Relaxed structures from a DFT study of Cu at the Σ9 (114)[1-10] symmetric tilt grain boundary in fcc Rh

They can include metastable forms and reference structures, such as a clean host or a free molecule. Learned potentials proposed many of the starting structures, and made any amorphous part.

A slab (1 Cu and 215 Rh atoms, net moment 4.2 μB), relaxed in r2SCAN with the first 32 atoms held:
216
Lattice="10.7498 0 0 5.3749 11.4019 0 0 0 37.09" pbc="T T F"
Rh 3.36 7.096 17.914
Rh 6.048 7.096 17.914
Rh 8.735 7.096 17.914
Rh 11.423 7.096 17.914
Rh 2.017 0.627 18.522
Rh 4.704 0.627 18.522
Rh 7.391 0.627 18.522
Rh 10.079 0.627 18.522
Rh 4.704 5.004 19.015
Rh 7.391 5.004 19.015
Rh 10.079 5.004 19.015
Rh 12.767 5.004 19.015
Rh 4.704 8.548 19.587
Rh 7.391 8.548 19.587
Rh 10.079 8.548 19.587
Rh 12.767 8.548 19.587
Rh 3.36 2.859 19.709
Rh 6.048 2.859 19.709
Rh 8.735 2.859 19.709
Rh 11.423 2.859 19.709
Rh 6.048 10.693 20.263
Rh 8.735 10.693 20.263
Rh 11.423 10.693 20.263
Rh 14.11 10.693 20.263
Rh 3.36 6.315 20.772
Rh 6.048 6.315 20.772
Rh 8.735 6.315 20.772
Rh 11.423 6.315 20.772
Rh 2.017 1.376 21.355
Rh 4.704 1.376 21.355
Rh 7.391 1.376 21.355
Rh 10.079 1.376 21.355
Rh 3.361 5.946 6.498
Rh 6.048 5.946 6.498
Rh 8.736 5.946 6.498
Rh 11.423 5.946 6.498
Rh 3.36 3.239 7.383
Rh 6.048 3.239 7.383
Rh 8.735 3.239 7.383
Rh 11.423 3.239 7.383
Rh 4.704 7.884 7.696
Rh 7.391 7.884 7.696
Rh 10.079 7.884 7.696
Rh 12.766 7.884 7.696
Rh 2.017 0.885 7.955
Rh 4.704 0.885 7.955
Rh 7.392 0.885 7.955
Rh 10.079 0.885 7.955
Rh 4.705 5.326 8.582
Rh 7.392 5.326 8.582
Rh 10.079 5.326 8.582
Rh 12.767 5.326 8.582
Rh 6.048 9.922 8.886
Rh 8.736 9.922 8.886
Rh 11.423 9.922 8.886
Rh 14.111 9.922 8.886
Rh 2.017 2.854 9.573
Rh 4.705 2.854 9.573
Rh 7.392 2.854 9.573
Rh 10.079 2.854 9.573
Rh 6.049 7.318 9.898
Rh 8.736 7.318 9.898
Rh 11.423 7.318 9.898
Rh 14.111 7.318 9.898
Rh 2.017 0.31 10.415
Rh 4.705 0.31 10.415
Rh 7.392 0.31 10.415
Rh 10.079 0.31 10.415
Rh 3.361 4.776 10.811
Rh 6.048 4.776 10.811
Rh 8.736 4.776 10.811
Rh 11.423 4.776 10.811
Rh 4.705 9.211 11.216
Rh 7.393 9.211 11.216
Rh 10.08 9.211 11.216
Rh 12.767 9.211 11.216
Rh 3.361 2.222 11.752
Rh 6.048 2.222 11.752
Rh 8.736 2.222 11.752
Rh 11.423 2.222 11.752
Rh 4.704 6.691 12.119
Rh 7.392 6.691 12.119
Rh 10.079 6.691 12.119
Rh 12.767 6.691 12.119
Rh 6.048 11.08 12.632
Rh 8.736 11.08 12.633
Rh 11.423 11.08 12.632
Rh 14.11 11.08 12.633
Rh 2.017 4.149 13.04
Rh 4.705 4.149 13.04
Rh 7.392 4.149 13.04
Rh 10.079 4.149 13.04
Rh 6.048 8.592 13.503
Rh 8.736 8.592 13.503
Rh 11.423 8.592 13.503
Rh 14.111 8.592 13.503
Rh 2.017 1.558 13.975
Rh 4.704 1.558 13.975
Rh 7.392 1.558 13.975
Rh 10.079 1.558 13.975
Rh 3.36 6.081 14.351
Rh 6.047 6.081 14.351
Rh 8.735 6.081 14.351
Rh 11.422 6.081 14.351
Rh 7.393 10.46 14.943
Rh 10.08 10.46 14.944
Rh 12.767 10.46 14.944
Rh 15.455 10.46 14.943
Rh 3.361 3.476 15.217
Rh 6.048 3.476 15.217
Rh 8.736 3.476 15.217
Rh 11.423 3.476 15.217
Rh 4.704 7.988 15.782
Rh 7.391 7.988 15.782
Rh 10.079 7.988 15.782
Rh 12.766 7.988 15.782
Rh 0.673 0.943 16.233
Rh 3.361 0.943 16.233
Rh 6.048 0.943 16.234
Rh 8.735 0.943 16.234
Rh 4.704 5.368 16.478
Rh 7.391 5.368 16.478
Rh 10.079 5.368 16.479
Rh 12.766 5.368 16.478
Rh 2.017 2.934 17.415
Rh 4.705 2.934 17.415
Rh 7.392 2.934 17.415
Rh 10.079 2.934 17.415
Rh 6.047 9.837 17.379
Rh 8.734 9.836 17.383
Rh 11.422 9.837 17.381
Rh 14.11 9.836 17.383
Rh 2.016 4.139 21.916
Rh 4.704 4.14 21.918
Rh 7.391 4.139 21.918
Rh 10.078 4.139 21.915
Rh 6.048 8.629 21.879
Rh 8.735 8.629 21.877
Rh 11.423 8.629 21.875
Rh 14.111 8.629 21.876
Rh 6.047 11.06 22.809
Rh 8.734 11.061 22.808
Rh 11.422 11.061 22.808
Rh 14.11 11.061 22.808
Rh 4.704 6.65 23.067
Rh 7.392 6.65 23.067
Rh 10.08 6.648 23.067
Rh 12.765 6.648 23.067
Rh 3.36 2.278 23.473
Rh 6.048 2.28 23.473
Rh 8.735 2.278 23.473
Rh 11.423 2.278 23.473
Rh 4.699 9.172 24.084
Rh 7.395 9.172 24.084
Rh 10.08 9.168 24.076
Rh 12.765 9.169 24.076
Rh 3.361 4.752 24.345
Rh 6.048 4.754 24.348
Rh 8.735 4.752 24.345
Rh 11.423 4.754 24.35
Rh 2.016 0.366 24.935
Rh 4.705 0.362 24.933
Rh 7.391 0.362 24.933
Rh 10.079 0.365 24.935
Rh 6.048 7.27 25.338
Rh 8.739 7.268 25.341
Rh 11.423 7.272 25.347
Rh 14.106 7.268 25.342
Rh 2.015 2.874 25.751
Rh 4.704 2.875 25.751
Rh 7.392 2.875 25.751
Rh 10.08 2.874 25.751
Rh 6.048 9.844 26.276
Rh 8.734 9.842 26.27
Rh 11.422 9.844 26.274
Rh 14.111 9.842 26.27
Rh 4.704 5.375 26.626
Rh 7.391 5.375 26.625
Rh 10.076 5.368 26.628
Rh 12.769 5.367 26.629
Rh 3.365 0.956 27.146
Rh 8.731 0.957 27.146
Rh 0.673 0.96 27.15
Rh 6.048 0.954 27.153
Rh 4.704 7.887 27.563
Rh 7.389 7.887 27.563
Rh 10.081 7.888 27.576
Rh 12.762 7.888 27.576
Rh 3.361 3.466 27.982
Rh 6.047 3.463 27.988
Rh 8.735 3.466 27.982
Rh 11.422 3.466 27.987
Rh 7.401 10.464 28.471
Rh 10.084 10.457 28.483
Rh 12.762 10.457 28.483
Rh 15.445 10.464 28.471
Rh 3.36 6.04 28.924
Rh 6.048 6.038 28.917
Rh 8.736 6.04 28.923
Rh 11.423 6.029 28.921
Rh 2.023 1.628 29.425
Rh 4.703 1.623 29.399
Rh 7.395 1.624 29.398
Rh 10.074 1.628 29.425
Rh 6.048 8.572 29.719
Rh 8.732 8.572 29.717
Rh 11.423 8.568 29.732
Rh 14.114 8.572 29.716
Rh 2.02 4.143 30.103
Rh 4.708 4.147 30.104
Rh 7.389 4.147 30.104
Rh 10.075 4.143 30.103
Rh 6.048 11.112 30.58
Rh 8.716 11.106 30.588
Cu 11.423 11.125 30.56
Rh 14.13 11.106 30.588

A slab (1 Cu and 215 Rh atoms, net moment 4.2 μB), relaxed in r2SCAN with the first 32 atoms held:
216
Lattice="10.7498 0 0 5.3749 11.4019 0 0 0 37.09" pbc="T T F"
Rh 3.36 7.096 17.914
Rh 6.048 7.096 17.914
Rh 8.735 7.096 17.914
Rh 11.423 7.096 17.914
Rh 2.017 0.627 18.522
Rh 4.704 0.627 18.522
Rh 7.391 0.627 18.522
Rh 10.079 0.627 18.522
Rh 4.704 5.004 19.015
Rh 7.391 5.004 19.015
Rh 10.079 5.004 19.015
Rh 12.767 5.004 19.015
Rh 4.704 8.548 19.587
Rh 7.391 8.548 19.587
Rh 10.079 8.548 19.587
Rh 12.767 8.548 19.587
Rh 3.36 2.859 19.709
Rh 6.048 2.859 19.709
Rh 8.735 2.859 19.709
Rh 11.423 2.859 19.709
Rh 6.048 10.693 20.263
Rh 8.735 10.693 20.263
Rh 11.423 10.693 20.263
Rh 14.11 10.693 20.263
Rh 3.36 6.315 20.772
Rh 6.048 6.315 20.772
Rh 8.735 6.315 20.772
Rh 11.423 6.315 20.772
Rh 2.017 1.376 21.355
Rh 4.704 1.376 21.355
Rh 7.391 1.376 21.355
Rh 10.079 1.376 21.355
Rh 3.361 5.947 6.498
Rh 6.048 5.947 6.498
Rh 8.736 5.947 6.498
Rh 11.423 5.947 6.498
Rh 3.36 3.239 7.383
Rh 6.048 3.239 7.383
Rh 8.735 3.239 7.383
Rh 11.423 3.239 7.383
Rh 4.704 7.884 7.696
Rh 7.391 7.885 7.696
Rh 10.079 7.885 7.696
Rh 12.766 7.885 7.696
Rh 2.017 0.885 7.955
Rh 4.704 0.885 7.955
Rh 7.392 0.885 7.955
Rh 10.079 0.885 7.955
Rh 4.705 5.326 8.581
Rh 7.392 5.326 8.581
Rh 10.079 5.326 8.581
Rh 12.767 5.326 8.581
Rh 6.048 9.923 8.886
Rh 8.736 9.923 8.886
Rh 11.423 9.923 8.886
Rh 14.111 9.923 8.886
Rh 2.017 2.855 9.573
Rh 4.705 2.855 9.573
Rh 7.392 2.855 9.573
Rh 10.079 2.855 9.573
Rh 6.048 7.318 9.897
Rh 8.736 7.318 9.897
Rh 11.423 7.319 9.897
Rh 14.111 7.318 9.897
Rh 2.017 0.31 10.415
Rh 4.704 0.31 10.415
Rh 7.392 0.31 10.415
Rh 10.079 0.31 10.415
Rh 3.361 4.776 10.811
Rh 6.048 4.776 10.811
Rh 8.736 4.776 10.811
Rh 11.423 4.776 10.811
Rh 4.705 9.212 11.216
Rh 7.393 9.212 11.216
Rh 10.08 9.212 11.216
Rh 12.767 9.212 11.216
Rh 3.361 2.223 11.752
Rh 6.048 2.223 11.752
Rh 8.736 2.223 11.752
Rh 11.423 2.223 11.752
Rh 4.704 6.691 12.119
Rh 7.392 6.691 12.119
Rh 10.079 6.691 12.119
Rh 12.767 6.691 12.119
Rh 6.048 11.081 12.632
Rh 8.736 11.081 12.632
Rh 11.423 11.081 12.632
Rh 14.11 11.081 12.633
Rh 2.017 4.149 13.04
Rh 4.705 4.149 13.04
Rh 7.392 4.149 13.04
Rh 10.079 4.149 13.04
Rh 6.048 8.592 13.503
Rh 8.736 8.592 13.503
Rh 11.423 8.592 13.503
Rh 14.111 8.592 13.503
Rh 2.017 1.558 13.975
Rh 4.704 1.558 13.975
Rh 7.392 1.558 13.975
Rh 10.079 1.558 13.975
Rh 3.36 6.081 14.351
Rh 6.047 6.081 14.351
Rh 8.735 6.081 14.351
Rh 11.422 6.081 14.351
Rh 7.392 10.46 14.943
Rh 10.08 10.46 14.944
Rh 12.767 10.46 14.944
Rh 15.455 10.46 14.944
Rh 3.361 3.476 15.217
Rh 6.048 3.476 15.217
Rh 8.735 3.476 15.217
Rh 11.423 3.476 15.217
Rh 4.704 7.989 15.782
Rh 7.391 7.989 15.782
Rh 10.079 7.989 15.782
Rh 12.766 7.989 15.782
Rh 0.673 0.943 16.234
Rh 3.36 0.943 16.233
Rh 6.048 0.944 16.234
Rh 8.736 0.943 16.234
Rh 4.704 5.369 16.478
Rh 7.391 5.369 16.478
Rh 10.079 5.369 16.478
Rh 12.766 5.369 16.478
Rh 2.017 2.935 17.415
Rh 4.704 2.935 17.415
Rh 7.392 2.935 17.415
Rh 10.079 2.935 17.415
Rh 6.047 9.837 17.383
Rh 8.735 9.837 17.38
Rh 11.422 9.837 17.384
Rh 14.11 9.837 17.381
Rh 2.015 4.138 21.919
Rh 4.703 4.14 21.919
Rh 7.391 4.14 21.92
Rh 10.079 4.138 21.918
Rh 6.048 8.627 21.876
Rh 8.736 8.629 21.875
Rh 11.422 8.628 21.876
Rh 14.109 8.629 21.875
Rh 6.047 11.062 22.808
Rh 8.735 11.061 22.809
Rh 11.422 11.063 22.809
Rh 14.109 11.061 22.809
Rh 10.079 6.648 23.066
Rh 12.765 6.648 23.066
Rh 4.701 6.651 23.074
Rh 7.393 6.651 23.074
Rh 3.36 2.277 23.473
Rh 6.048 2.279 23.473
Rh 8.735 2.278 23.473
Rh 11.422 2.279 23.474
Rh 4.704 9.172 24.076
Rh 7.39 9.172 24.076
Rh 10.079 9.169 24.076
Rh 12.766 9.17 24.076
Rh 3.359 4.75 24.347
Rh 8.737 4.75 24.347
Rh 6.048 4.753 24.348
Rh 11.423 4.753 24.355
Rh 2.015 0.361 24.934
Rh 4.705 0.361 24.936
Rh 7.39 0.361 24.936
Rh 10.079 0.361 24.934
Rh 6.048 7.272 25.344
Rh 8.734 7.269 25.335
Rh 11.422 7.272 25.344
Rh 14.111 7.269 25.335
Rh 2.02 2.868 25.756
Rh 4.705 2.876 25.753
Rh 7.39 2.876 25.753
Rh 10.075 2.868 25.756
Rh 6.047 9.839 26.275
Rh 8.738 9.843 26.272
Rh 11.422 9.839 26.281
Rh 14.106 9.843 26.271
Rh 4.704 5.375 26.627
Rh 7.39 5.375 26.627
Rh 10.078 5.377 26.628
Rh 12.766 5.376 26.628
Rh 3.36 0.963 27.144
Rh 8.735 0.963 27.144
Rh 0.673 0.963 27.15
Rh 6.048 0.956 27.153
Rh 4.695 7.89 27.567
Rh 7.397 7.89 27.566
Rh 10.08 7.891 27.571
Rh 12.763 7.891 27.571
Rh 3.363 3.467 27.985
Rh 6.047 3.461 27.986
Rh 8.732 3.467 27.985
Rh 11.422 3.468 27.985
Rh 7.397 10.463 28.469
Rh 10.08 10.455 28.476
Rh 12.765 10.455 28.476
Rh 15.449 10.463 28.469
Rh 3.357 6.041 28.915
Rh 6.048 6.039 28.92
Rh 8.738 6.041 28.915
Rh 11.422 6.02 28.9
Rh 2.015 1.625 29.425
Rh 4.701 1.624 29.431
Rh 7.396 1.624 29.431
Rh 10.082 1.625 29.425
Rh 6.048 8.572 29.717
Rh 8.726 8.57 29.728
Cu 11.422 8.567 29.715
Rh 14.12 8.57 29.729
Rh 2.019 4.138 30.107
Rh 4.704 4.149 30.1
Rh 7.392 4.149 30.1
Rh 10.076 4.138 30.107
Rh 6.048 11.104 30.583
Rh 8.74 11.112 30.577
Rh 11.423 11.116 30.579
Rh 14.105 11.112 30.577

A slab (1 Cu and 215 Rh atoms, net moment 4.2 μB), relaxed in r2SCAN with the first 32 atoms held:
216
Lattice="10.7498 0 0 5.3749 11.4019 0 0 0 37.09" pbc="T T F"
Rh 3.36 7.096 17.914
Rh 6.048 7.096 17.914
Rh 8.735 7.096 17.914
Rh 11.423 7.096 17.914
Rh 2.017 0.627 18.522
Rh 4.704 0.627 18.522
Rh 7.391 0.627 18.522
Rh 10.079 0.627 18.522
Rh 4.704 5.004 19.015
Rh 7.391 5.004 19.015
Rh 10.079 5.004 19.015
Rh 12.767 5.004 19.015
Rh 4.704 8.548 19.587
Rh 7.391 8.548 19.587
Rh 10.079 8.548 19.587
Rh 12.767 8.548 19.587
Rh 3.36 2.859 19.709
Rh 6.048 2.859 19.709
Rh 8.735 2.859 19.709
Rh 11.423 2.859 19.709
Rh 6.048 10.693 20.263
Rh 8.735 10.693 20.263
Rh 11.423 10.693 20.263
Rh 14.11 10.693 20.263
Rh 3.36 6.315 20.772
Rh 6.048 6.315 20.772
Rh 8.735 6.315 20.772
Rh 11.423 6.315 20.772
Rh 2.017 1.376 21.355
Rh 4.704 1.376 21.355
Rh 7.391 1.376 21.355
Rh 10.079 1.376 21.355
Rh 3.361 5.947 6.498
Rh 6.048 5.947 6.498
Rh 8.736 5.947 6.498
Rh 11.423 5.947 6.498
Rh 3.361 3.238 7.384
Rh 6.048 3.238 7.384
Rh 8.735 3.238 7.384
Rh 11.423 3.238 7.384
Rh 4.704 7.885 7.696
Rh 7.391 7.885 7.696
Rh 10.079 7.885 7.696
Rh 12.766 7.885 7.696
Rh 2.017 0.883 7.957
Rh 4.704 0.883 7.957
Rh 7.392 0.883 7.957
Rh 10.079 0.883 7.957
Rh 4.705 5.325 8.582
Rh 7.392 5.326 8.582
Rh 10.08 5.326 8.582
Rh 12.767 5.326 8.582
Rh 6.048 9.923 8.886
Rh 8.736 9.923 8.886
Rh 11.423 9.923 8.886
Rh 14.111 9.923 8.886
Rh 2.017 2.854 9.573
Rh 4.705 2.854 9.573
Rh 7.392 2.854 9.573
Rh 10.079 2.854 9.573
Rh 6.049 7.318 9.898
Rh 8.736 7.318 9.898
Rh 11.424 7.318 9.898
Rh 14.111 7.318 9.898
Rh 2.017 0.31 10.416
Rh 4.705 0.31 10.416
Rh 7.392 0.31 10.416
Rh 10.079 0.31 10.416
Rh 3.361 4.776 10.811
Rh 6.048 4.776 10.811
Rh 8.736 4.776 10.811
Rh 11.423 4.776 10.811
Rh 4.705 9.211 11.216
Rh 7.393 9.211 11.216
Rh 10.08 9.211 11.216
Rh 12.767 9.211 11.216
Rh 3.361 2.223 11.753
Rh 6.048 2.223 11.753
Rh 8.736 2.223 11.753
Rh 11.423 2.223 11.753
Rh 4.705 6.691 12.119
Rh 7.392 6.691 12.119
Rh 10.079 6.691 12.119
Rh 12.767 6.691 12.119
Rh 6.048 11.08 12.633
Rh 8.736 11.08 12.633
Rh 11.423 11.08 12.633
Rh 14.11 11.08 12.633
Rh 2.017 4.149 13.04
Rh 4.705 4.149 13.04
Rh 7.392 4.149 13.04
Rh 10.079 4.149 13.04
Rh 6.048 8.592 13.503
Rh 8.736 8.592 13.503
Rh 11.423 8.592 13.503
Rh 14.111 8.592 13.503
Rh 2.017 1.558 13.975
Rh 4.704 1.558 13.975
Rh 7.392 1.558 13.975
Rh 10.079 1.558 13.975
Rh 3.36 6.081 14.351
Rh 6.048 6.081 14.351
Rh 8.735 6.081 14.351
Rh 11.422 6.081 14.351
Rh 7.393 10.46 14.944
Rh 10.08 10.46 14.944
Rh 12.767 10.46 14.944
Rh 15.455 10.46 14.944
Rh 3.361 3.476 15.217
Rh 6.048 3.476 15.217
Rh 8.736 3.476 15.217
Rh 11.423 3.476 15.217
Rh 4.704 7.988 15.782
Rh 7.391 7.989 15.782
Rh 10.079 7.988 15.782
Rh 12.766 7.988 15.782
Rh 0.673 0.943 16.234
Rh 3.361 0.943 16.234
Rh 6.048 0.943 16.234
Rh 8.736 0.943 16.234
Rh 4.704 5.368 16.479
Rh 7.391 5.369 16.479
Rh 10.079 5.368 16.478
Rh 12.766 5.369 16.479
Rh 2.017 2.934 17.415
Rh 4.705 2.935 17.415
Rh 7.392 2.934 17.415
Rh 10.079 2.935 17.415
Rh 6.047 9.837 17.382
Rh 8.735 9.837 17.382
Rh 11.422 9.836 17.382
Rh 14.109 9.837 17.381
Rh 2.016 4.14 21.918
Rh 4.704 4.137 21.913
Rh 7.391 4.137 21.924
Rh 10.078 4.137 21.914
Rh 6.048 8.628 21.875
Rh 8.735 8.628 21.875
Rh 11.422 8.628 21.875
Rh 14.11 8.628 21.875
Rh 6.048 11.061 22.809
Rh 8.733 11.061 22.809
Rh 11.423 11.061 22.808
Rh 14.109 11.062 22.808
Rh 4.704 6.647 23.066
Rh 7.391 6.648 23.067
Rh 10.079 6.647 23.067
Rh 12.766 6.649 23.067
Rh 3.358 2.278 23.472
Rh 6.044 2.277 23.481
Rh 8.738 2.277 23.481
Rh 11.424 2.278 23.472
Rh 4.703 9.169 24.075
Rh 7.391 9.172 24.077
Rh 10.079 9.169 24.075
Rh 12.766 9.169 24.076
Rh 3.36 4.752 24.348
Rh 6.049 4.755 24.35
Rh 8.735 4.755 24.35
Rh 11.423 4.752 24.348
Rh 2.016 0.362 24.938
Rh 4.702 0.36 24.935
Rh 7.391 0.362 24.934
Rh 10.081 0.359 24.935
Rh 6.049 7.269 25.339
Rh 8.733 7.269 25.339
Rh 11.423 7.269 25.34
Rh 14.109 7.269 25.34
Rh 4.707 2.874 25.746
Rh 10.075 2.874 25.745
Rh 2.016 2.876 25.75
Rh 7.391 2.875 25.757
Rh 6.045 9.832 26.274
Rh 8.737 9.832 26.274
Rh 11.423 9.844 26.271
Rh 14.109 9.844 26.271
Rh 4.7 5.374 26.629
Rh 7.391 5.374 26.632
Rh 10.081 5.374 26.629
Rh 12.766 5.372 26.64
Rh 0.673 0.958 27.15
Rh 3.359 0.958 27.149
Rh 6.048 0.959 27.146
Rh 8.734 0.959 27.146
Rh 4.7 7.891 27.567
Rh 7.39 7.891 27.573
Rh 10.081 7.891 27.567
Rh 12.765 7.885 27.576
Rh 3.355 3.458 27.981
Rh 6.036 3.468 27.984
Rh 8.745 3.467 27.984
Rh 11.426 3.457 27.981
Rh 7.392 10.457 28.478
Rh 10.08 10.464 28.475
Rh 12.766 10.458 28.473
Rh 15.453 10.465 28.475
Rh 3.364 6.034 28.9
Rh 6.043 6.043 28.925
Rh 8.74 6.044 28.925
Rh 11.42 6.034 28.9
Rh 2.017 1.618 29.41
Rh 4.703 1.626 29.417
Rh 7.392 1.624 29.423
Rh 10.08 1.626 29.418
Rh 6.044 8.569 29.725
Rh 8.739 8.569 29.725
Rh 11.424 8.572 29.727
Rh 14.11 8.572 29.727
Cu 2.017 4.149 30.064
Rh 4.718 4.142 30.099
Rh 7.392 4.147 30.092
Rh 10.064 4.141 30.098
Rh 6.045 11.106 30.592
Rh 8.738 11.106 30.593
Rh 11.423 11.114 30.589
Rh 14.109 11.114 30.589

A slab (1 Cu and 216 Rh atoms, net moment 4.1 μB), relaxed in r2SCAN with the first 32 atoms held:
217
Lattice="10.7498 0 0 5.3749 11.4019 0 0 0 37.09" pbc="T T F"
Rh 3.36 7.096 17.914
Rh 6.048 7.096 17.914
Rh 8.735 7.096 17.914
Rh 11.423 7.096 17.914
Rh 2.017 0.627 18.522
Rh 4.704 0.627 18.522
Rh 7.391 0.627 18.522
Rh 10.079 0.627 18.522
Rh 4.704 5.004 19.015
Rh 7.391 5.004 19.015
Rh 10.079 5.004 19.015
Rh 12.767 5.004 19.015
Rh 4.704 8.548 19.587
Rh 7.391 8.548 19.587
Rh 10.079 8.548 19.587
Rh 12.767 8.548 19.587
Rh 3.36 2.859 19.709
Rh 6.048 2.859 19.709
Rh 8.735 2.859 19.709
Rh 11.423 2.859 19.709
Rh 6.048 10.693 20.263
Rh 8.735 10.693 20.263
Rh 11.423 10.693 20.263
Rh 14.11 10.693 20.263
Rh 3.36 6.315 20.772
Rh 6.048 6.315 20.772
Rh 8.735 6.315 20.772
Rh 11.423 6.315 20.772
Rh 2.017 1.376 21.355
Rh 4.704 1.376 21.355
Rh 7.391 1.376 21.355
Rh 10.079 1.376 21.355
Rh 3.361 5.948 6.5
Rh 6.048 5.948 6.5
Rh 8.736 5.948 6.5
Rh 11.423 5.948 6.5
Rh 3.361 3.237 7.384
Rh 6.048 3.237 7.384
Rh 8.735 3.238 7.384
Rh 11.423 3.238 7.383
Rh 4.704 7.885 7.697
Rh 7.391 7.885 7.697
Rh 10.079 7.885 7.697
Rh 12.766 7.885 7.697
Rh 2.017 0.885 7.955
Rh 4.705 0.885 7.955
Rh 7.392 0.885 7.955
Rh 10.079 0.885 7.955
Rh 4.705 5.325 8.581
Rh 7.392 5.325 8.581
Rh 10.079 5.326 8.581
Rh 12.767 5.325 8.581
Rh 6.048 9.921 8.886
Rh 8.736 9.922 8.886
Rh 11.423 9.922 8.886
Rh 14.111 9.921 8.886
Rh 2.017 2.855 9.573
Rh 4.705 2.855 9.573
Rh 7.392 2.855 9.573
Rh 10.079 2.855 9.573
Rh 6.049 7.319 9.898
Rh 8.736 7.319 9.898
Rh 11.423 7.319 9.898
Rh 14.111 7.319 9.898
Rh 2.017 0.31 10.415
Rh 4.704 0.31 10.415
Rh 7.392 0.31 10.415
Rh 10.079 0.31 10.415
Rh 3.361 4.776 10.81
Rh 6.048 4.776 10.811
Rh 8.736 4.776 10.811
Rh 11.423 4.776 10.811
Rh 4.705 9.212 11.216
Rh 7.393 9.212 11.216
Rh 10.08 9.212 11.216
Rh 12.767 9.212 11.216
Rh 3.361 2.223 11.752
Rh 6.048 2.223 11.752
Rh 8.736 2.223 11.752
Rh 11.423 2.223 11.752
Rh 4.704 6.691 12.119
Rh 7.392 6.691 12.119
Rh 10.079 6.691 12.119
Rh 12.767 6.691 12.119
Rh 6.048 11.081 12.633
Rh 8.736 11.081 12.633
Rh 11.423 11.081 12.633
Rh 14.11 11.081 12.633
Rh 2.017 4.149 13.04
Rh 4.705 4.149 13.04
Rh 7.392 4.149 13.04
Rh 10.079 4.149 13.04
Rh 6.048 8.592 13.503
Rh 8.736 8.592 13.503
Rh 11.423 8.592 13.503
Rh 14.111 8.592 13.503
Rh 2.017 1.558 13.975
Rh 4.704 1.558 13.975
Rh 7.392 1.558 13.975
Rh 10.079 1.558 13.975
Rh 3.36 6.081 14.351
Rh 6.047 6.081 14.351
Rh 8.735 6.081 14.351
Rh 11.422 6.081 14.351
Rh 7.392 10.46 14.944
Rh 10.08 10.46 14.944
Rh 12.767 10.46 14.944
Rh 15.455 10.46 14.944
Rh 3.361 3.476 15.217
Rh 6.048 3.476 15.217
Rh 8.735 3.476 15.217
Rh 11.423 3.476 15.217
Rh 4.704 7.988 15.782
Rh 7.391 7.989 15.782
Rh 10.079 7.989 15.782
Rh 12.766 7.989 15.782
Rh 0.673 0.943 16.234
Rh 3.361 0.943 16.234
Rh 6.048 0.943 16.233
Rh 8.736 0.943 16.234
Rh 4.704 5.369 16.478
Rh 7.391 5.369 16.478
Rh 10.079 5.369 16.479
Rh 12.766 5.369 16.478
Rh 2.017 2.934 17.415
Rh 4.704 2.934 17.415
Rh 7.392 2.935 17.414
Rh 10.079 2.934 17.415
Rh 6.047 9.837 17.382
Rh 8.735 9.837 17.382
Rh 11.422 9.837 17.382
Rh 14.109 9.837 17.382
Rh 2.016 4.138 21.914
Rh 4.702 4.14 21.921
Rh 7.391 4.133 21.901
Rh 10.079 4.141 21.923
Rh 6.047 8.629 21.876
Rh 8.735 8.629 21.876
Rh 11.423 8.629 21.876
Rh 14.11 8.629 21.877
Rh 6.047 11.062 22.809
Rh 8.735 11.062 22.809
Rh 11.423 11.061 22.809
Rh 14.108 11.062 22.809
Rh 4.704 6.649 23.068
Rh 7.391 6.648 23.068
Rh 10.078 6.649 23.068
Rh 12.766 6.648 23.068
Rh 3.36 2.279 23.473
Rh 6.047 2.277 23.475
Rh 8.736 2.278 23.475
Rh 11.423 2.279 23.473
Rh 4.703 9.17 24.078
Rh 7.391 9.171 24.078
Rh 10.079 9.17 24.078
Rh 12.766 9.17 24.078
Rh 3.363 4.753 24.347
Rh 6.052 4.75 24.341
Rh 8.731 4.75 24.341
Rh 11.42 4.753 24.347
Rh 2.016 0.365 24.933
Rh 4.704 0.363 24.936
Rh 7.391 0.36 24.937
Rh 10.078 0.363 24.936
Rh 6.047 7.269 25.337
Rh 8.735 7.269 25.337
Rh 11.424 7.271 25.344
Rh 14.108 7.271 25.344
Rh 7.391 2.873 25.75
Rh 2.016 2.875 25.752
Rh 4.707 2.876 25.752
Rh 10.076 2.876 25.752
Rh 6.048 9.845 26.273
Rh 8.735 9.845 26.273
Rh 11.421 9.842 26.278
Rh 14.11 9.842 26.278
Rh 4.703 5.376 26.631
Rh 7.391 5.372 26.623
Rh 10.079 5.376 26.631
Rh 12.766 5.372 26.619
Rh 0.675 0.964 27.146
Rh 3.357 0.964 27.146
Rh 6.047 0.958 27.15
Rh 8.735 0.958 27.15
Rh 4.707 7.892 27.57
Rh 7.39 7.888 27.568
Rh 10.073 7.892 27.57
Rh 12.765 7.89 27.575
Rh 3.36 3.463 27.988
Rh 6.047 3.462 27.987
Rh 8.735 3.462 27.986
Rh 11.423 3.463 27.987
Rh 7.392 10.458 28.474
Rh 10.077 10.461 28.479
Rh 12.767 10.459 28.482
Rh 15.456 10.461 28.479
Rh 3.4 6.022 28.893
Rh 6.059 6.034 28.922
Rh 8.724 6.034 28.922
Rh 11.382 6.022 28.893
Rh 2.017 1.629 29.427
Rh 4.705 1.623 29.427
Rh 7.392 1.623 29.432
Rh 10.079 1.623 29.427
Rh 6.051 8.571 29.73
Rh 8.732 8.571 29.73
Rh 11.417 8.573 29.747
Rh 14.117 8.573 29.747
Rh 4.708 4.139 30.111
Rh 7.392 4.134 30.105
Rh 10.075 4.138 30.111
Rh 2.017 4.156 30.12
Rh 6.05 11.112 30.591
Rh 8.733 11.111 30.591
Rh 11.419 11.115 30.595
Rh 14.114 11.115 30.595
Cu 12.766 6.689 30.869
